Relaxed point defects in Cd3In3As2PSe3 (Pmm2)

Each is one defect in a periodic cell, named by the atoms that it adds and removes. Nearby atoms may have rearranged, and its site needn't be the most stable one. Unless it was free, the lattice is the bulk crystal's, which may come from another functional.

One interstitial P atom (As8Cd12In12P5Se12, charge +2, atomic moments summing to 0.5 μB), loosely relaxed in r2SCAN:
49
Lattice="-8.5795 0 6.0769 8.5795 0 6.0769 0 12.9679 0" pbc="T T T"
Se -2.083 4.272 1.569
Se -2.086 8.702 1.556
In 2.039 2.084 2.932
In 2.04 10.872 2.926
In -2.135 2.02 3.004
In -2.132 10.949 3.002
Cd -2.132 6.493 3.075
Cd 2.137 6.476 3.091
P 4.339 12.965 3.411
As -4.275 2.138 4.479
As 4.299 2.127 4.482
As -0.012 2.164 4.511
As -4.272 10.827 4.479
As -0.01 10.804 4.508
As 4.299 10.836 4.483
Se -4.274 6.483 4.593
Se 0.004 6.489 4.607
Se 4.307 6.482 4.607
In -4.274 -0.001 5.98
In 0.004 0 5.972
Cd -4.27 4.248 5.989
Cd -0.011 4.278 6.02
Cd -4.276 8.718 5.991
Cd -0.011 8.699 6.029
Cd 4.316 4.378 6.203
Cd 4.3 8.581 6.208
In 4.3 12.966 6.308
P -2.132 0.002 7.471
P 6.517 0.001 7.502
P -6.418 12.965 7.47
P 2.09 12.963 7.51
Se -6.392 4.319 7.614
Se -2.149 4.328 7.612
Se 2.121 4.264 7.629
Se -6.398 8.638 7.612
Se -2.153 8.647 7.614
Se 2.115 8.692 7.644
In -2.009 2.099 9.005
In -2.007 10.878 9.011
In 2.163 2.021 9.081
In 2.165 10.941 9.085
Cd -2.102 6.49 9.166
Cd 2.166 6.471 9.151
As 0.04 2.161 10.588
As 0.041 10.802 10.592
Se 0.029 6.474 10.684
Cd 0.048 4.267 12.11
Cd 0.047 8.685 12.098
In 0.028 12.966 12.051

One interstitial P atom (As8Cd12In12P5Se12, charge -2, atomic moments summing to 0.6 μB), loosely relaxed in r2SCAN:
49
Lattice="-8.5795 0 6.0769 8.5795 0 6.0769 0 12.9679 0" pbc="T T T"
In 0.023 12.965 0.015
Cd -0.046 4.273 0.063
Cd -0.041 8.692 0.062
Se -2.191 4.323 1.673
Se -2.184 8.639 1.675
Cd 2.796 6.491 2.671
In -2.18 1.996 2.994
In 2.1 2.036 3.045
In 2.116 10.929 3.035
In -2.175 10.972 2.992
Cd -2.082 6.482 3.388
Se 0.605 6.473 3.985
As -4.332 2.118 4.472
As -0.062 2.154 4.537
Se -4.599 6.466 4.521
As -4.319 10.833 4.484
As -0.05 10.819 4.524
Se 4.579 6.483 4.587
As 4.164 2.111 4.663
As 4.168 10.856 4.669
Cd -0.045 4.462 5.826
Cd -0.023 8.517 5.812
Cd -4.05 8.663 5.947
Cd -4.085 4.271 5.954
P -1.57 6.5 5.98
In -4.326 12.967 6.049
Cd 4.276 4.311 6.083
Cd 4.28 8.651 6.087
In -0.087 12.964 6.083
In 4.14 0.004 6.19
P 6.399 0.001 7.474
Se -6.315 4.163 7.507
Se -6.297 8.808 7.495
P -6.436 0.002 7.553
Se 2.035 4.272 7.582
Se 2.04 8.693 7.586
P -2.225 12.965 7.561
P 2.006 12.966 7.605
Se -2.196 3.97 7.806
Se -2.177 9.005 7.812
Cd -1.981 6.489 8.784
In 2.034 2.073 9.121
Cd 1.883 6.481 9.094
In 2.051 10.894 9.124
In -2.285 1.893 9.27
In -2.279 11.078 9.28
As -0.072 2.141 10.682
Se -0.149 6.482 10.747
As -0.063 10.823 10.68

One interstitial As atom (As9Cd12In12P4Se12, charge +1), loosely relaxed in r2SCAN:
49
Lattice="-8.5795 0 6.0769 8.5795 0 6.0769 0 12.9679 0" pbc="T T T"
Cd 0.15 4.393 0.174
Se -2.137 4.247 1.539
Se -2.156 8.653 1.539
Se 2.128 8.722 1.544
Se 2.275 4.275 1.717
In -2.206 1.986 2.96
In 1.954 1.952 3.039
In -2.206 10.916 2.955
In 2.028 10.963 2.983
Cd -2.211 6.455 3.067
Cd 2.214 6.566 3.081
As -4.426 10.646 4.312
As 4.23 1.91 4.399
As -4.28 2.063 4.521
Se 0.008 6.542 4.494
As 4.134 10.715 4.524
As -0.104 10.863 4.5
As -0.146 2.159 4.555
Se -4.305 6.345 4.653
Se 4.32 6.477 4.658
In -4.506 12.73 5.828
Cd 4.441 4.139 5.855
Cd 0.141 4.355 5.928
Cd -4.356 8.639 5.975
Cd -0.068 8.719 5.969
In 8.464 12.947 5.995
In -0.14 0.012 6.06
Cd 4.216 8.67 6.138
In 4.205 12.815 6.051
Cd -4.168 4.119 6.167
P -2.405 12.678 7.369
P -6.552 12.938 7.441
P 2.043 0.016 7.464
Se 2.283 4.235 7.513
Se -1.932 4.907 7.53
P 6.354 12.943 7.458
Se 2.018 8.598 7.617
Se -2.211 8.785 7.567
As -3.451 1.641 8.134
In 2.231 2.043 9.024
In 2.002 10.9 8.958
Cd 2.187 6.398 9.127
In -1.547 2.922 9.158
In -2.302 10.887 9.154
Cd -2.087 6.855 9.325
As -0.093 10.847 10.525
Se 0.089 6.505 10.746
As 0.266 2.276 10.773
Cd 0 8.776 12.106

One interstitial As atom (As9Cd12In12P4Se12, charge +3), relaxed in r2SCAN:
49
Lattice="-8.5795 0 6.0769 8.5795 0 6.0769 0 12.9679 0" pbc="T T T"
Se -2.13 4.284 1.546
Se 2.154 8.638 1.54
Se -2.124 8.693 1.536
Se 2.15 4.33 1.553
In -2.167 2.041 2.968
In 1.976 2.159 2.989
In 1.979 10.799 2.984
In -2.162 10.932 2.965
Cd -2.182 6.494 3.073
Cd 2.108 6.487 3.109
As 4.288 2.107 4.458
As -4.291 2.2 4.456
As -0.091 2.177 4.544
As -4.284 10.767 4.458
As -0.086 10.785 4.541
As 4.291 10.858 4.457
Se -4.289 6.483 4.629
Se -0.036 6.49 4.592
Se 4.289 6.482 4.58
In -4.287 0.001 5.814
Cd -4.294 4.258 6.038
Cd -0.014 4.309 6.035
Cd -4.279 8.707 6.037
Cd -0.007 8.664 6.05
In 0.061 12.966 5.963
Cd 4.291 4.365 6.13
Cd 4.289 8.595 6.132
In 4.286 12.966 6.186
P -6.356 -0.001 7.524
P -2.216 0.002 7.52
P 6.468 0.004 7.504
P 2.113 12.962 7.51
Se -2.153 4.329 7.622
Se 2.123 4.274 7.612
Se -2.147 8.635 7.631
Se 2.13 8.685 7.625
In 2.164 2.039 9.044
As -4.286 12.965 9.034
In -1.979 2.165 9.062
In -1.974 10.809 9.062
In 2.17 10.925 9.051
Cd -2.106 6.48 9.189
Cd 2.185 6.473 9.151
As 0.087 2.176 10.622
As 0.09 10.793 10.624
Se 0.039 6.474 10.671
In -0.055 0 12.044
Cd 0.009 4.299 12.127
Cd 0.013 8.657 12.11

One interstitial As atom (As9Cd12In12P4Se12, charge -1), loosely relaxed in r2SCAN:
49
Lattice="-8.5795 0 6.0769 8.5795 0 6.0769 0 12.9679 0" pbc="T T T"
Se -2.03 8.658 1.503
Se 2.072 8.692 1.603
Se -3.307 5.05 2.468
In -2.151 1.891 2.763
In 2.064 1.898 2.846
In -2.094 10.87 2.927
Cd 2.21 6.434 3.013
In 2.131 10.955 2.985
Cd -2.065 6.96 3.564
As 4.194 1.971 4.313
As -4.248 2.119 4.385
As -0.068 2.053 4.357
As 4.313 10.738 4.416
As -4.239 10.843 4.443
As 0.006 10.807 4.493
Se 4.344 6.426 4.559
Se 0.185 6.487 4.736
Se -4.39 6.692 4.998
Cd 4.08 4.09 5.811
In -4.276 0.028 5.944
Cd -0.125 4.119 5.924
Cd -4.251 4.224 5.929
In 4.292 12.877 5.932
Cd 4.384 8.654 6.003
In -0.009 12.964 5.983
Cd 0.122 8.757 6.101
Cd -4.317 8.98 6.231
As 6.419 3.664 6.962
P 6.432 12.772 7.366
P -6.457 12.868 7.356
P -2.147 12.947 7.427
P 2.161 12.892 7.399
Se 1.999 4.133 7.504
Se -6.38 4.226 7.597
Se -2.171 4.228 7.615
Se 2.284 8.63 7.641
Se -2.077 8.651 7.636
In 2.159 1.927 8.997
Cd 2.543 6.317 9.01
In -2.118 10.933 9.007
In 2.198 10.913 9.023
In -2.133 1.968 9.052
Cd -2.044 6.409 9.16
As 0.041 2.11 10.517
Se 0.222 6.479 10.495
As 0.031 10.781 10.476
Cd 0.123 4.336 12.018
Cd 0.072 8.657 11.98
In -0.018 12.908 11.998

One interstitial As atom (As9Cd12In12P4Se12, charge -3), loosely relaxed in r2SCAN:
49
Lattice="-8.5795 0 6.0769 8.5795 0 6.0769 0 12.9679 0" pbc="T T T"
Cd 0.011 4.298 0.042
Cd 0.011 8.672 0.045
In 0.115 12.963 0.102
Se -2.151 4.303 1.644
Se -2.147 8.662 1.648
Cd 2.661 6.483 2.702
In -2.146 1.988 2.996
In -2.148 10.981 2.995
In 2.169 2.079 3.052
In 2.182 10.882 3.054
Cd -2.116 6.479 3.353
Se -4.775 6.465 4.149
Se 0.541 6.504 4.087
As -4.274 2.168 4.515
As -0.023 2.184 4.527
As -4.269 10.785 4.523
As -0.02 10.794 4.517
Se 4.478 6.482 4.634
As 4.235 2.097 4.672
As 4.246 10.865 4.675
Cd -0.256 4.498 5.843
Cd -3.978 4.454 5.88
Cd -3.986 8.479 5.859
Cd -0.268 8.491 5.854
In -0.031 0 6.058
Cd 4.27 4.294 6.109
As -2.094 6.473 6.109
Cd 4.277 8.668 6.112
In -4.269 12.965 6.055
In 4.155 -0.001 6.199
P 6.43 0.001 7.472
Se -6.236 4.168 7.462
Se 1.951 4.197 7.484
Se -6.232 8.797 7.456
Se 1.952 8.785 7.479
P 2.039 0.002 7.628
P -6.348 12.965 7.614
P -2.151 12.966 7.555
Se -2.156 3.874 7.929
Se -2.158 9.082 7.917
Cd -2.142 6.477 8.838
Cd 1.677 6.498 8.843
In 2.097 2.091 9.136
In 2.11 10.885 9.138
In -2.164 1.816 9.339
In -2.158 11.143 9.328
As 0.025 2.108 10.746
Se -0.188 6.485 10.717
As 0.027 10.856 10.737

One interstitial As atom (As9Cd12In12P4Se12, charge +2, atomic moments summing to 0.5 μB), loosely relaxed in r2SCAN:
49
Lattice="-8.5795 0 6.0769 8.5795 0 6.0769 0 12.9679 0" pbc="T T T"
Se -2.098 4.281 1.567
Se -2.1 8.694 1.554
In 2.018 2.127 2.94
In 2.019 10.83 2.935
In -2.149 2.02 2.984
In -2.148 10.949 2.982
Cd -2.136 6.494 3.08
Cd 2.122 6.477 3.074
As 4.223 12.966 3.318
As -4.286 2.141 4.462
As -0.036 2.164 4.505
As 4.296 2.208 4.503
As -4.286 10.826 4.463
As -0.034 10.802 4.502
As 4.295 10.758 4.504
Se -4.285 6.483 4.585
Se 0.001 6.49 4.604
Se 4.291 6.483 4.588
In -4.281 0 5.955
Cd -4.278 4.247 5.975
Cd -0.021 4.277 6.013
Cd -4.282 8.719 5.975
Cd -0.018 8.699 6.024
In 0.003 12.967 5.964
Cd 4.297 4.407 6.206
Cd 4.284 8.557 6.208
In 4.292 -0.001 6.259
P -2.132 0.002 7.463
P 6.501 0.002 7.484
P -6.434 12.966 7.471
P 2.093 12.964 7.489
Se -6.409 4.33 7.586
Se -2.161 4.326 7.598
Se 2.102 4.273 7.632
Se -6.413 8.628 7.585
Se -2.165 8.648 7.6
Se 2.099 8.686 7.646
In -2.028 2.109 9.012
In -2.028 10.866 9.017
In 2.155 2.019 9.06
Cd -2.12 6.489 9.148
In 2.154 10.946 9.064
Cd 2.144 6.472 9.16
As 0.037 2.163 10.574
As 0.036 10.801 10.578
Se 0.002 6.476 10.677
In 0.005 12.966 12.03
Cd 0.018 4.266 12.095
Cd 0.022 8.688 12.085

One interstitial As atom (As9Cd12In12P4Se12, charge -2, atomic moments summing to 0.6 μB), loosely relaxed in r2SCAN:
49
Lattice="-8.5795 0 6.0769 8.5795 0 6.0769 0 12.9679 0" pbc="T T T"
Cd 0.014 4.266 0.046
Cd 0.012 8.7 0.042
In 0.087 12.962 0.067
Se -2.172 4.28 1.609
Se -2.167 8.684 1.615
Cd 2.567 6.486 2.676
In -2.163 1.985 2.994
In 2.15 2.063 3.034
In 2.163 10.901 3.033
In -2.165 10.984 2.993
Cd -2.178 6.478 3.216
Se 0.395 6.485 4.056
Se -4.682 6.475 4.27
As -4.281 2.166 4.516
As -0.03 2.161 4.515
As -4.277 10.796 4.524
As -0.026 10.812 4.504
Se 4.383 6.483 4.604
As 4.204 2.083 4.658
As 4.212 10.876 4.663
Cd -3.94 4.419 5.897
Cd -0.161 4.405 5.906
Cd -3.937 8.529 5.89
Cd -0.159 8.566 5.887
In -4.278 0.002 6.052
Cd 4.264 4.277 6.069
As -1.848 6.478 6.09
Cd 4.269 8.682 6.079
In -0.03 12.965 6.062
In 4.161 -0.001 6.205
P 6.428 0 7.472
Se -6.242 4.173 7.466
Se 2.004 4.226 7.538
Se -6.24 8.795 7.46
Se 2 8.753 7.53
P -2.163 0 7.552
P 2.043 0.001 7.624
P -6.375 12.967 7.582
Se -2.173 3.946 7.929
Se -2.161 9.016 7.916
Cd 1.756 6.497 8.931
Cd -2.121 6.483 8.96
In 2.092 2.077 9.142
In 2.102 10.898 9.143
In -2.208 1.834 9.324
In -2.208 11.126 9.314
As -0.003 2.113 10.713
As -0.002 10.85 10.704
Se -0.145 6.482 10.756

One interstitial In atom (As8Cd12In13P4Se12, charge +3), loosely relaxed in r2SCAN:
49
Lattice="-8.5795 0 6.0769 8.5795 0 6.0769 0 12.9679 0" pbc="T T T"
Se 2.162 8.733 1.531
Se -2.092 4.285 1.629
Se 2.158 4.301 1.606
Se -2.142 8.685 1.552
In 2.017 1.84 3.002
In -2.157 1.975 2.982
In -2.141 10.944 2.997
In 2.113 10.952 2.984
In 4.287 4.334 3.12
Cd -2.178 6.53 3.09
Cd 1.946 6.694 3.112
As 4.294 10.861 4.423
As -4.285 2.073 4.471
As -0.056 2.1 4.527
As 4.297 2.084 4.46
As -4.286 10.835 4.466
As -0.002 10.817 4.472
Se -4.286 6.532 4.639
Se 4.286 6.463 4.619
Se -0.085 6.519 4.695
Cd -4.288 4.238 5.822
Cd 0.158 4.244 5.921
Cd -4.282 8.775 6.02
In -4.289 12.932 6.015
In 0.002 12.912 6.014
Cd 0.018 8.787 6.067
Cd 4.294 8.914 6.122
In 4.291 12.806 6.153
Cd 4.292 4.147 6.287
P -6.436 12.914 7.435
P -2.141 12.913 7.432
P 2.124 12.955 7.47
P 6.459 12.953 7.472
Se -2.152 8.73 7.61
Se 2.152 8.683 7.633
Se -2.158 4.299 7.69
Se 2.093 4.285 7.704
In -2.011 1.842 9.073
In 2.167 1.977 9.058
In 2.151 10.945 9.073
In -2.103 10.952 9.059
Cd 2.183 6.527 9.172
Cd -1.951 6.701 9.208
As 0.01 10.816 10.548
As 0.062 2.092 10.597
Se 0.088 6.514 10.776
Cd -0.165 4.232 11.99
Cd -0.003 8.786 12.141
In 0 12.91 12.091

Se in place of one In atom (As8Cd12In11P4Se13, charge +3), relaxed in r2SCAN:
48
Lattice="-8.5795 0 6.0769 8.5795 0 6.0769 0 12.9679 0" pbc="T T T"
Cd -0.001 4.294 0.051
Cd 0.001 8.678 0.051
In -2.066 2.096 2.948
In 2.068 10.877 2.946
In 2.066 2.092 2.951
In -2.067 10.88 2.951
Cd -2.141 6.492 3.101
Cd 2.145 6.479 3.099
As -4.227 2.154 4.451
As -0.002 2.166 4.514
As 4.225 2.164 4.459
As -4.225 10.805 4.458
As 0.002 10.8 4.512
As 4.227 10.814 4.452
Se 0.002 6.482 4.622
Se -4.246 6.479 4.671
Se 4.246 6.489 4.673
In 4.245 0.002 5.9
In -4.248 12.966 5.899
In -0.001 12.967 5.977
Cd -4.188 4.237 6.06
Cd -0.003 4.277 6.059
Cd 4.195 4.252 6.064
Cd -4.192 8.715 6.062
Cd 0.002 8.689 6.057
Cd 4.19 8.731 6.06
P -6.527 0.001 7.391
P 6.523 0.004 7.392
P -2.158 -0.001 7.459
P 2.153 0.001 7.46
Se -6.387 4.299 7.599
Se 6.387 4.308 7.605
Se -6.387 8.664 7.603
Se 6.386 8.672 7.6
Se -2.089 4.265 7.728
Se 2.086 4.265 7.725
Se -2.089 8.701 7.725
Se 2.086 8.705 7.727
In -2.234 1.976 9.055
In 2.223 1.981 9.053
In -2.225 10.987 9.053
In 2.233 10.991 9.055
Cd -2.18 6.483 9.237
Cd 2.183 6.486 9.234
As -0.005 2.081 10.631
As 0.004 10.89 10.63
Se 0.002 6.485 10.719
Se -0.004 0.003 12.083

Se in place of one In atom (As8Cd12In11P4Se13, charge +1), relaxed in r2SCAN:
48
Lattice="-8.5795 0 6.0769 8.5795 0 6.0769 0 12.9679 0" pbc="T T T"
Se 2.144 8.76 1.526
P 2.14 12.937 1.535
Se -2.143 8.701 1.594
In -2.16 2.021 2.939
Se 2.133 1.908 2.967
Cd -2.134 6.449 3.034
In -2.178 10.96 3.023
Cd 2.142 6.608 3.079
In 2.144 10.872 3.089
As 0.079 2.015 4.465
As 4.205 2.011 4.457
As -4.266 2.188 4.525
As -0.034 10.759 4.509
As 4.317 10.755 4.514
As -4.317 10.877 4.546
Se -4.256 6.543 4.576
Se -0.008 6.462 4.609
Se 4.293 6.455 4.609
Cd 0.111 4.223 5.983
Cd 4.189 4.21 5.977
Cd -4.303 4.338 6.023
Cd -4.265 8.744 6.039
In -4.268 0.06 6.06
Cd -0.026 8.667 6.077
Cd 4.307 8.66 6.076
In 0.029 12.85 6.056
In 4.249 12.85 6.053
Se -6.419 4.577 7.528
P -2.122 12.952 7.483
P 2.141 12.956 7.511
P 6.405 12.958 7.476
Se -2.088 4.241 7.558
Se 6.385 4.244 7.562
Se 2.14 8.692 7.646
Se 2.149 4.271 7.679
Se -2.154 8.691 7.673
In -2.129 2.019 9.017
In 2.143 2.005 9.101
Cd -2.157 6.44 9.116
In 2.146 10.939 9.093
In -2.116 10.951 9.104
Cd 2.136 6.51 9.194
As -0.024 2.18 10.607
As 0.025 10.866 10.619
Se -0.041 6.527 10.668
In -0.027 0.047 12.133
Cd 0.034 4.321 12.117
Cd -0.027 8.737 12.116

Se in place of one In atom (As8Cd12In11P4Se13, charge +2, atomic moments summing to 0.6 μB), relaxed in r2SCAN:
48
Lattice="-8.5795 0 6.0769 8.5795 0 6.0769 0 12.9679 0" pbc="T T T"
P 2.143 0.024 1.54
Se 2.144 8.747 1.525
Se -2.162 8.701 1.601
In -2.18 2.024 2.914
Se 2.134 1.908 2.999
In -2.195 10.964 3.018
Cd -2.163 6.457 3.051
Cd 2.146 6.597 3.099
In 2.142 10.87 3.103
As 0.078 2.036 4.444
As 4.203 2.03 4.44
As -4.268 2.18 4.519
As -0.044 10.759 4.497
As 4.326 10.755 4.5
Se -4.279 6.539 4.617
Se -0.015 6.461 4.593
Se 4.305 6.455 4.595
As -4.325 10.877 4.552
In 8.538 0.052 6.05
Cd 0.119 4.244 5.985
Cd 4.176 4.234 5.986
Cd -4.26 4.315 6.018
In 0.044 12.839 6.046
In 4.235 12.836 6.045
In -4.247 0.062 6.053
Cd -0.022 8.663 6.071
Cd 4.304 8.657 6.07
Cd 8.538 8.743 6.06
Cd -4.249 8.757 6.056
Se -6.427 4.497 7.538
P -2.107 12.951 7.473
P 2.14 12.953 7.512
P 6.393 12.962 7.463
Se -2.074 4.247 7.564
Se 6.366 4.257 7.569
Se 2.142 8.693 7.638
Se 2.146 4.278 7.685
Se -2.136 8.685 7.679
In -2.113 2.017 8.996
In 2.145 2.007 9.087
Cd -2.124 6.44 9.131
In -2.099 10.944 9.096
In 2.144 10.928 9.092
Cd 2.142 6.521 9.188
As -0.022 2.174 10.596
As 0.031 10.866 10.628
Se -0.011 6.529 10.7
Cd -0.019 4.301 12.106

P in place of one Cd atom (As8Cd11In12P5Se12, charge +3), loosely relaxed in r2SCAN:
48
Lattice="-8.5795 0 6.0769 8.5795 0 6.0769 0 12.9679 0" pbc="T T T"
Se -2.182 4.305 1.568
Se 2.179 4.304 1.569
Se -2.086 8.667 1.661
Se 2.088 8.667 1.658
In -2.222 2.079 2.997
In 2.218 2.082 3.004
In -2.179 10.967 3.042
In 2.185 10.967 3.04
Cd -2.229 6.451 3.114
Cd 2.231 6.457 3.109
As -4.356 2.149 4.469
As 4.355 2.14 4.473
As -4.325 10.834 4.529
As 4.327 10.825 4.529
As 0.003 10.867 4.483
As -0.003 2.271 4.617
Se -4.375 6.511 4.599
Se 4.377 6.502 4.593
Se 0 6.164 4.835
Cd -4.346 4.268 5.927
Cd 4.344 4.261 5.928
In -4.364 0.01 6.035
In 4.36 -0.001 6.038
P -0.004 4.2 6.018
Cd -4.4 8.745 6.071
Cd 4.408 8.731 6.07
Cd 0 8.825 6.118
In 0 12.925 6.126
Se -1.855 4.255 7.376
Se 1.853 4.252 7.38
P -2.185 12.935 7.449
P -6.476 0.031 7.543
P 6.475 0.027 7.538
P 2.182 12.931 7.451
Se -2.186 8.686 7.587
Se 2.187 8.681 7.584
In -2.072 1.889 9.074
In 2.069 1.89 9.071
Cd -2.041 6.581 9.142
Cd 2.048 6.576 9.141
In -2.147 10.931 9.073
In 2.151 10.924 9.072
As 0 2.141 10.608
As 0.001 10.824 10.561
Se 0.003 6.474 10.746
Cd 0.001 4.24 12.145
Cd 0.001 8.758 12.137
In 0.002 12.94 12.118

P in place of one In atom (As8Cd12In11P5Se12, charge +1, atomic moments summing to 0.6 μB), loosely relaxed in r2SCAN:
48
Lattice="-8.5795 0 6.0769 8.5795 0 6.0769 0 12.9679 0" pbc="T T T"
Se 2.171 8.679 1.537
In -2.092 2.018 2.923
In 2.099 2.01 2.922
In -2.097 10.955 2.925
In 2.094 10.952 2.922
Cd -2.142 6.488 3.086
Cd 2.143 6.478 3.084
As -4.23 2.128 4.457
As 0.003 2.147 4.48
As 4.234 2.141 4.461
As -4.232 10.83 4.463
As -0.001 10.821 4.481
As 4.232 10.837 4.457
Se 0.001 6.484 4.632
Se -4.259 6.477 4.66
Se 4.258 6.493 4.661
In 0 0.001 5.994
In 4.267 0.004 5.97
Cd -4.214 4.213 6.048
Cd -0.003 4.241 6.05
Cd 4.22 4.231 6.046
Cd -4.221 8.739 6.048
Cd 0.003 8.726 6.05
In -4.269 12.964 5.975
Cd 4.214 8.755 6.053
P 6.547 0.002 7.33
P -6.552 12.963 7.329
P 2.14 0.004 7.473
P -2.139 12.966 7.473
Se -6.407 4.282 7.608
Se 6.406 4.289 7.614
Se 6.405 8.685 7.61
Se -2.106 4.256 7.714
Se 2.105 4.258 7.708
Se -2.106 8.711 7.708
Se 2.102 8.716 7.718
In -2.17 1.963 9.104
In 2.171 1.969 9.102
In -2.169 11.001 9.103
In 2.171 11.01 9.107
Cd -2.157 6.486 9.216
Cd 2.156 6.483 9.216
As 0 1.973 10.68
Se -0.001 6.486 10.749
As -0.001 11.002 10.685
P -0.01 0.004 12.124
Cd -0.003 4.207 12.142
Cd 0.001 8.765 12.144

As in place of one Cd atom (As9Cd11In12P4Se12, charge +3), relaxed in r2SCAN:
48
Lattice="-8.5795 0 6.0769 8.5795 0 6.0769 0 12.9679 0" pbc="T T T"
Se -2.174 4.306 1.574
Se 2.168 4.304 1.575
Se -2.094 8.679 1.639
Se 2.095 8.673 1.638
In -2.238 2.064 2.975
In 2.24 2.063 2.977
In -2.178 10.964 3.031
In 2.188 10.961 3.026
Cd -2.229 6.474 3.101
Cd 2.225 6.475 3.101
As 4.349 2.142 4.482
As -4.344 2.155 4.482
As 0.003 2.158 4.547
As -4.317 10.831 4.523
As 4.321 10.821 4.522
As 0.005 10.855 4.472
Se -4.363 6.508 4.606
Se 4.359 6.498 4.604
Se -0.004 6.289 4.772
In -4.343 0.005 6.027
As -0.006 4.192 6.005
Cd -4.344 4.273 5.955
Cd 4.339 4.261 5.952
In 4.346 12.959 6.029
Cd -4.38 8.743 6.067
Cd 4.382 8.73 6.07
Cd -0.001 8.809 6.111
In 0.003 12.89 6.139
P -6.464 0.017 7.52
P 6.466 0.018 7.52
Se -1.949 4.264 7.468
Se 1.942 4.264 7.468
P -2.18 12.939 7.459
P 2.184 12.937 7.462
Se -2.181 8.689 7.597
Se 2.178 8.686 7.597
In -2.079 1.9 9.084
In 2.084 1.902 9.084
In -2.147 10.932 9.075
In 2.152 10.927 9.075
Cd -2.062 6.578 9.157
Cd 2.059 6.576 9.158
As 0.003 2.144 10.608
As 0.002 10.829 10.56
Se -0.003 6.479 10.747
Cd -0.002 4.244 12.141
Cd 0.002 8.76 12.128
In 0.001 12.944 12.111

Cd in place of one Se atom (As8Cd13In12P4Se11, charge +4), relaxed in r2SCAN:
48
Lattice="-8.5795 0 6.0769 8.5795 0 6.0769 0 12.9679 0" pbc="T T T"
Se -2.102 8.752 1.529
Se -2.182 4.309 1.595
In -2.24 1.834 2.942
In 2.214 10.915 2.919
In -2.154 10.957 2.996
Cd -0.047 4.344 3.137
Cd -2.325 6.716 3.09
In 2.254 1.566 3.193
Cd 2.239 7.145 3.512
As 0.05 10.841 4.39
As 4.313 10.814 4.443
As -4.304 2.066 4.494
As 0.006 2.089 4.456
As 4.401 2.106 4.474
As -4.279 10.811 4.461
Se -4.351 6.515 4.691
Se -0.034 6.48 4.655
Se 4.42 6.507 4.67
Cd -3.814 4.228 5.728
Cd 4.107 4.229 5.896
Cd -4.218 8.784 6.049
In -4.245 12.897 6.001
In 4.321 12.905 5.998
Cd 4.339 8.793 6.061
Cd 0.042 8.926 6.122
In 0.055 12.774 6.124
Cd 0.054 4.148 6.263
P -6.406 12.909 7.4
P -2.123 12.919 7.426
P 6.46 12.892 7.412
P 2.207 0.002 7.457
Se -6.416 8.7 7.558
Se -2.105 8.716 7.609
Se 2.189 8.679 7.615
Se -2.137 4.284 7.714
Se 2.221 4.297 7.701
In -2.072 1.926 8.994
In 2.169 2.001 9.035
In 2.186 10.946 9.036
Cd -2.073 6.58 9.115
In -2.106 10.948 9.075
Cd 2.137 6.528 9.162
As 0.036 2.047 10.533
As 0.05 10.829 10.515
Se 0.023 6.543 10.709
Cd -0.493 4.239 11.677
Cd -0.004 8.791 12.088
In 0.009 12.903 12.078

Cd in place of one Se atom (As8Cd13In12P4Se11, charge -2), relaxed in r2SCAN:
48
Lattice="-8.5795 0 6.0769 8.5795 0 6.0769 0 12.9679 0" pbc="T T T"
Cd -0.175 4.313 0.286
Se -2.149 8.626 1.591
In 2.323 2.076 2.495
Cd 1.885 6.762 2.942
In -2.045 1.993 2.988
In -2.09 10.928 2.962
In 2.168 11.014 3.059
Cd -2.296 6.448 3.192
As 0.224 2.112 4.29
As 4.242 2.064 4.405
As -4.243 10.74 4.439
As -4.188 2.084 4.494
Se 4.116 6.497 4.545
As 4.31 10.824 4.547
As 0.015 10.862 4.541
Se -0.105 6.535 4.692
Se -4.381 6.288 4.802
Cd 0.124 4.155 5.89
Cd 4.162 4.2 5.888
In 4.315 0.025 6.049
In 0.04 0.105 6.001
Cd -4.321 8.638 5.995
Cd 4.292 8.665 6.046
In -4.233 12.878 5.972
Cd -0.014 8.769 6.107
Cd -4.071 3.936 6.355
P -6.382 12.814 7.388
P -2.108 0.048 7.468
P 2.165 0.023 7.509
Se -6.48 8.911 7.549
P 6.49 12.947 7.459
Cd -6.375 4.59 7.569
Se -2.204 8.71 7.648
Se -1.845 4.252 7.708
Se 2.145 4.276 7.657
Se 6.139 4.274 7.699
Se 2.147 8.627 7.689
In -2.17 10.998 9.042
In 2.177 2.04 9.138
Cd -2.269 6.479 9.144
In 2.161 10.941 9.059
In -2.059 2.007 9.174
Cd 2.092 6.419 9.269
As -0.017 10.835 10.52
As 0.062 2.235 10.706
Se -0.138 6.439 10.707
Cd -0.063 8.714 12.05
In 0.047 12.961 12.07

Cd in place of one Se atom (As8Cd13In12P4Se11, charge -4), relaxed in r2SCAN:
48
Lattice="-8.5795 0 6.0769 8.5795 0 6.0769 0 12.9679 0" pbc="T T T"
Cd -0.043 4.223 0.038
Cd 0.017 8.762 0.043
Se 2.134 4.221 1.61
Se -2.216 4.294 1.596
Se 2.187 8.734 1.628
Cd -0.915 6.63 2.722
In -2.08 2.067 3.046
In 2.034 10.981 3.036
In 2.016 1.999 3.077
In -2.076 10.952 3.051
Cd 1.823 6.439 3.36
As -4.271 2.092 4.533
As 4.222 2.131 4.542
As -4.28 10.837 4.525
As 4.21 10.887 4.524
Se 4.297 6.495 4.567
As -0.002 10.622 4.636
As -0.04 2.331 4.673
Se -4.512 6.476 4.808
Cd -1.872 6.322 5.347
Cd 0.59 4.931 5.439
Cd 0.377 7.986 5.396
Cd 4.188 8.728 5.998
In -0.043 12.951 5.95
In 4.259 0.018 6.114
Cd -4.322 4.158 6.134
Cd 4.256 4.28 6.055
Cd -4.26 8.776 6.144
In -4.284 12.948 6.098
P -6.479 0.018 7.508
P 6.432 0.026 7.542
P 2.094 12.955 7.53
Se -2.071 4.242 7.611
Se -2.019 8.728 7.617
Se 2.053 8.682 7.623
Se 6.333 8.802 7.57
P -2.147 12.956 7.55
Se 2.134 4.248 7.721
In -2.219 2.045 9.097
In 2.137 2.001 9.131
Cd -2.154 6.488 9.102
Cd 2.079 6.497 9.149
In -2.204 10.905 9.113
In 2.15 10.907 9.088
As -0.046 2.141 10.598
As -0.012 10.835 10.592
Se -0.051 6.492 10.757
In -0.035 0.003 12.123
